Relaxed surfaces of TaGe2 (P6222)

Miller indices refer to the conventional cell with roughly a = 4.9 Å, c = 6.7 Å. A slab's termination, or an adsorbate's site, needn't be the most stable one. Unless it was free, the lattice is the bulk crystal's, which may come from another functional.

A (11-21) slab (30 Ge and 15 Ta atoms), relaxed in PBEsol:
45
Lattice="8.3501 0 0 3.9645 7.349 0 0 0 24.9867" pbc="T T F"
Ge 7.939 5.631 7.421
Ge 2.41 0.705 7.528
Ge 7.449 1.296 7.688
Ge 4.842 5.933 7.691
Ta 9.389 3.132 7.786
Ge 3.699 2.916 7.969
Ta 6.265 3.676 7.986
Ge 10.503 5.434 8.118
Ta 5.034 0.509 8.357
Ge 1.065 1.414 9.747
Ge 7.939 3.97 9.901
Ta 6.493 6.385 9.853
Ge 4.68 4.417 10.073
Ta 11.567 6.851 10.085
Ge 6.179 2.033 10.185
Ge 3.613 1.403 10.481
Ta 2.138 3.788 10.538
Ge 9.045 6.226 10.566
Ge 6.473 4.717 12.109
Ge 5.004 7.181 12.11
Ta 7.959 2.277 12.153
Ge 6.169 0.333 12.493
Ta 4.698 2.797 12.493
Ge 3.227 5.262 12.493
Ta 7.572 7.03 12.833
Ge 2.166 2.147 12.877
Ge 9.045 4.609 12.877
Ge 7.967 0.6 14.421
Ta 5.041 5.521 14.449
Ge 6.441 3.09 14.505
Ge 4.668 1.131 14.802
Ge 3.282 3.583 14.913
Ta 10.184 6.026 14.902
Ge 2.127 0.502 15.086
Ta 9.038 2.921 15.134
Ge 7.641 5.338 15.239
Ta 6.553 1.416 16.63
Ge 3.587 6.289 16.868
Ta 3.181 1.835 17
Ge 5.068 3.733 17.018
Ta 6.141 6.177 17.201
Ge 10.22 4.16 17.295
Ge 8.679 7.013 17.299
Ge 7.627 3.818 17.459
Ge 9.016 1.29 17.566

A (10-11) slab (18 Ge and 9 Ta atoms), relaxed in PBEsol:
27
Lattice="4.941 0 0 2.4705 7.9763 0 0 0 25.7525" pbc="T T F"
Ge 3.831 6.99 7.545
Ge 5.007 4.465 8.044
Ge 3.43 1.472 8.52
Ta 6.302 6.877 8.73
Ta 2.487 3.802 9.32
Ta 1.181 0.698 9.944
Ge 3.783 6.006 9.893
Ge 4.925 2.987 10.303
Ge 3.662 0.005 11.076
Ge 6.142 5.306 11.062
Ge 2.452 2.25 11.675
Ta 3.729 4.501 12.25
Ge 3.712 7.189 12.287
Ta 4.939 1.492 12.876
Ge 1.242 3.77 13.466
Ta 6.199 6.458 13.502
Ge 2.452 0.733 14.078
Ge 3.662 2.979 14.676
Ge 3.671 5.653 14.69
Ge 7.396 7.973 15.45
Ta 1.181 2.286 15.808
Ge 6.254 4.953 15.86
Ta 4.957 7.157 16.433
Ta 3.832 4.082 17.023
Ge 3.43 1.511 17.232
Ge 2.536 6.495 17.709
Ge 1.361 3.969 18.207

A (0001) slab (12 Ge and 6 Ta atoms), relaxed in PBEsol:
18
Lattice="4.941 0 0 -2.4705 4.2791 0 0 0 26.1189" pbc="T T F"
Ge 0.074 1.527 7.24
Ge 2.396 2.752 7.24
Ta 2.471 0 7.57
Ge 3.776 0.721 9.636
Ge -1.305 3.558 9.636
Ta 1.235 2.14 9.724
Ge 1.227 0.687 11.925
Ta -1.235 2.14 11.936
Ge 1.244 3.592 11.925
Ta 2.471 0 14.183
Ge -0.018 1.406 14.194
Ge 2.489 2.873 14.194
Ta 1.235 2.14 16.395
Ge 3.734 0.649 16.483
Ge -1.263 3.63 16.483
Ta -1.235 2.14 18.549
Ge 1.285 0.828 18.879
Ge 1.185 3.451 18.879

A (10-10) slab (36 Ge and 18 Ta atoms), relaxed in PBEsol:
54
Lattice="4.941 0 0 0 13.4627 0 0 0 27.7372" pbc="T T F"
Ta 2.471 4.488 7.9
Ge 3.431 2.107 7.957
Ge 1.51 6.869 7.957
Ge 1.444 0.086 8.225
Ge 3.497 8.889 8.225
Ge 0 4.488 8.782
Ge 0 11.219 8.812
Ta 3.813 0.026 9.557
Ta 1.128 8.949 9.557
Ta 1.243 2.325 9.676
Ta 3.698 6.65 9.676
Ge 2.471 11.219 10.169
Ge 2.471 4.488 10.503
Ge 3.706 2.267 10.959
Ge 1.235 6.709 10.959
Ge 3.648 9.003 10.975
Ge 1.293 13.435 10.975
Ta 0 11.219 11.738
Ta 0 4.488 11.786
Ge 3.709 0.023 12.383
Ge 1.27 2.235 12.449
Ge 3.671 6.74 12.449
Ge 1.232 8.952 12.383
Ge 2.471 11.219 13.068
Ge 2.471 4.488 13.211
Ta 1.254 0.003 13.865
Ta 3.725 2.241 13.872
Ta 1.216 6.734 13.872
Ta 3.687 8.972 13.865
Ge 0 11.219 14.526
Ge 0 4.488 14.669
Ge 3.741 0.009 15.288
Ge 1.2 8.966 15.288
Ge 1.238 2.221 15.354
Ge 3.703 6.754 15.354
Ta 2.471 4.488 16
Ta 2.471 11.219 15.951
Ge 3.764 2.271 16.762
Ge 1.177 6.704 16.762
Ge 3.706 8.998 16.778
Ge 1.235 13.44 16.778
Ge 0 11.219 17.234
Ge 0 4.488 17.568
Ta 1.228 9.056 18.061
Ta 3.713 13.381 18.061
Ta 1.342 2.218 18.18
Ta 3.599 6.757 18.18
Ge 2.471 4.488 18.925
Ge 2.471 11.219 18.956
Ge 3.914 2.157 19.512
Ge 1.027 6.818 19.512
Ge 0.961 0.137 19.78
Ge 3.98 8.838 19.78
Ta 0 11.219 19.837

A (11-20) slab (60 Ge and 30 Ta atoms), relaxed in PBEsol:
90
Lattice="8.5581 0 0 0 13.4627 0 0 0 27.2915" pbc="T T F"
Ge 3.596 8.971 7.447
Ge 4.962 11.223 7.447
Ge 0.602 8.919 7.55
Ge 7.956 11.275 7.55
Ta 6.393 9.094 7.811
Ta 2.166 11.1 7.811
Ge 6.882 -0.001 8.541
Ge 1.676 6.732 8.541
Ge 1.55 0.114 8.609
Ge 7.009 6.618 8.609
Ta 4.364 6.861 8.818
Ta 4.194 13.333 8.818
Ge 4.921 2.273 9.667
Ge 3.637 4.458 9.667
Ge 7.801 2.271 9.801
Ge 0.757 4.46 9.801
Ge 7.924 8.925 9.942
Ge 0.634 11.269 9.942
Ta 2.151 2.234 10.035
Ta 6.407 4.498 10.035
Ta 2.136 9.032 9.984
Ta 6.423 11.162 9.984
Ge 4.957 9.001 10.084
Ge 3.601 11.193 10.084
Ge 5.669 0.05 11.098
Ta 8.498 0.069 11.114
Ta 0.06 6.663 11.114
Ge 2.889 6.681 11.098
Ge 5.727 6.77 11.193
Ge 2.831 13.424 11.193
Ge 3.611 2.239 12.291
Ge 4.947 4.492 12.291
Ta 6.43 2.236 12.403
Ge 0.693 2.257 12.385
Ta 2.128 4.496 12.403
Ge 7.865 4.475 12.385
Ge 0.688 8.952 12.454
Ge 3.565 8.962 12.456
Ta 6.415 8.996 12.488
Ta 2.143 11.198 12.488
Ge 4.994 11.232 12.456
Ge 7.87 11.242 12.454
Ge 1.369 0 13.646
Ta 4.259 0 13.646
Ge 7.128 0 13.646
Ge 1.43 6.731 13.646
Ta 4.299 6.731 13.646
Ge 7.189 6.731 13.646
Ge 4.994 2.231 14.835
Ge 7.87 2.221 14.838
Ta 2.143 2.265 14.803
Ge 0.688 4.51 14.838
Ge 3.565 4.501 14.835
Ta 6.415 4.467 14.803
Ta 2.128 8.967 14.889
Ge 7.865 8.988 14.907
Ge 0.693 11.206 14.907
Ta 6.43 11.227 14.889
Ge 4.947 8.971 15.001
Ge 3.611 11.223 15.001
Ge 2.831 0.039 16.099
Ge 5.727 6.692 16.099
Ta 0.06 6.8 16.177
Ge 2.889 6.782 16.194
Ge 5.669 13.412 16.194
Ta 8.498 13.394 16.177
Ge 3.601 2.27 17.208
Ge 4.957 4.462 17.208
Ge 0.634 2.194 17.35
Ta 6.423 2.3 17.308
Ta 2.136 4.431 17.308
Ge 7.924 4.537 17.35
Ta 6.407 8.965 17.256
Ta 2.151 11.229 17.256
Ge 0.757 9.003 17.491
Ge 7.801 11.191 17.491
Ge 3.637 9.005 17.625
Ge 4.921 11.189 17.625
Ta 4.194 0.13 18.474
Ta 4.364 6.601 18.474
Ge 7.009 6.845 18.682
Ge 1.55 13.349 18.682
Ge 6.882 0.001 18.75
Ge 1.676 6.73 18.75
Ta 2.166 2.362 19.481
Ta 6.393 4.369 19.481
Ge 7.956 2.188 19.742
Ge 0.602 4.544 19.742
Ge 4.962 2.239 19.844
Ge 3.596 4.492 19.844
